Relaxed structures from a DFT study of the hcp Ru(0001) / D023 Al3Zr(114) junction

They can include metastable forms and reference structures, such as a clean host or a free molecule. Learned potentials proposed many of the starting structures, and made any amorphous part.

One of the parted halves (90 Al and 30 Zr atoms), relaxed in r2SCAN with the first 48 atoms held:
120
Lattice="10.7517 0 0 4.2758 16.3825 0 0 0 34" pbc="T T F"
Zr 8.212 4.675 24.324
Zr 9.638 10.136 24.324
Zr 11.063 15.597 24.324
Al 1.852 0.554 24.376
Al 4.721 1.237 24.38
Al 7.591 1.92 24.385
Al 10.454 2.601 24.38
Zr 2.656 3.259 24.437
Al 5.434 3.967 24.38
Al 11.166 5.334 24.381
Al 3.277 6.014 24.376
Al 6.147 6.698 24.38
Al 9.016 7.381 24.385
Al 11.879 8.062 24.38
Zr 4.081 8.72 24.437
Al 6.859 9.428 24.38
Al 12.591 10.795 24.381
Al 4.702 11.475 24.376
Al 7.572 12.159 24.38
Al 10.442 12.842 24.385
Al 13.304 13.523 24.38
Zr 5.506 14.181 24.437
Al 8.285 14.889 24.38
Al 14.017 16.256 24.381
Al 8.229 0.284 26.741
Al 3.21 1.65 26.742
Zr 5.988 2.358 26.685
Al 8.942 3.017 26.743
Al 1.053 3.697 26.737
Al 3.922 4.381 26.742
Al 6.792 5.064 26.746
Al 9.655 5.745 26.741
Al 4.635 7.111 26.742
Zr 7.413 7.819 26.685
Al 10.367 8.478 26.743
Al 2.478 9.158 26.737
Al 5.348 9.842 26.742
Al 8.217 10.525 26.746
Al 11.08 11.205 26.741
Al 6.06 12.572 26.742
Zr 8.839 13.28 26.685
Al 11.792 13.938 26.743
Al 3.903 14.619 26.737
Al 6.773 15.302 26.742
Al 9.643 15.986 26.746
Zr 0.431 0.942 26.799
Zr 1.857 6.403 26.799
Zr 3.282 11.864 26.799
Al 9.304 -0.001 17.059
Al 7.213 2.011 17.123
Al 10.02 2.704 17.052
Al 10.732 5.458 17.055
Al 8.637 7.471 17.123
Al 11.442 8.163 17.057
Al 12.154 10.92 17.059
Al 10.062 12.934 17.122
Al 12.868 13.625 17.054
Al 2.263 3.358 17.202
Al 3.702 8.815 17.213
Al 5.123 14.277 17.209
Zr 1.332 0.688 17.316
Zr 2.757 6.148 17.315
Zr 4.183 11.61 17.315
Al 4.264 1.317 17.425
Al 4.988 4.115 17.424
Zr 7.926 4.741 17.419
Al 5.693 6.775 17.423
Al 6.418 9.576 17.421
Zr 9.35 10.202 17.419
Al 7.118 12.237 17.424
Al 7.842 15.037 17.423
Zr 10.776 15.664 17.419
Al 7.799 0.409 19.59
Al 10.606 1.096 19.619
Al 8.505 3.111 19.588
Zr 11.273 3.838 19.578
Al 9.224 5.87 19.589
Al 12.028 6.557 19.616
Al 9.929 8.572 19.588
Zr 12.698 9.299 19.577
Al 10.649 11.331 19.59
Al 13.456 12.018 19.618
Al 11.355 14.033 19.587
Zr 14.123 14.76 19.577
Al 2.713 1.771 19.683
Zr 5.705 2.427 19.744
Al 3.429 4.519 19.685
Al 6.322 5.182 19.687
Al 4.137 7.23 19.684
Zr 7.13 7.887 19.745
Al 4.856 9.982 19.685
Al 7.746 10.644 19.686
Al 5.563 12.692 19.684
Zr 8.555 13.348 19.745
Al 6.281 15.442 19.685
Al 9.172 16.104 19.687
Zr 9.015 1.531 21.918
Zr 10.44 6.992 21.917
Zr 11.865 12.453 21.917
Al 6.253 0.819 22.019
Al 1.219 2.19 22.024
Al 4.058 2.876 22.002
Al 6.966 3.548 22.02
Al 9.847 4.229 22.033
Al 1.933 4.915 22.022
Al 7.679 6.279 22.019
Al 2.643 7.65 22.023
Al 5.482 8.337 22.002
Al 8.391 9.009 22.02
Al 11.271 9.691 22.032
Al 3.358 10.375 22.022
Al 9.103 11.74 22.019
Al 4.069 13.111 22.024
Al 6.907 13.798 22.001
Al 9.816 14.47 22.019
Al 12.697 15.151 22.032
Al 4.783 15.837 22.022
Zr 3.479 0.11 22.109
Zr 4.904 5.57 22.108
Zr 6.329 11.031 22.108
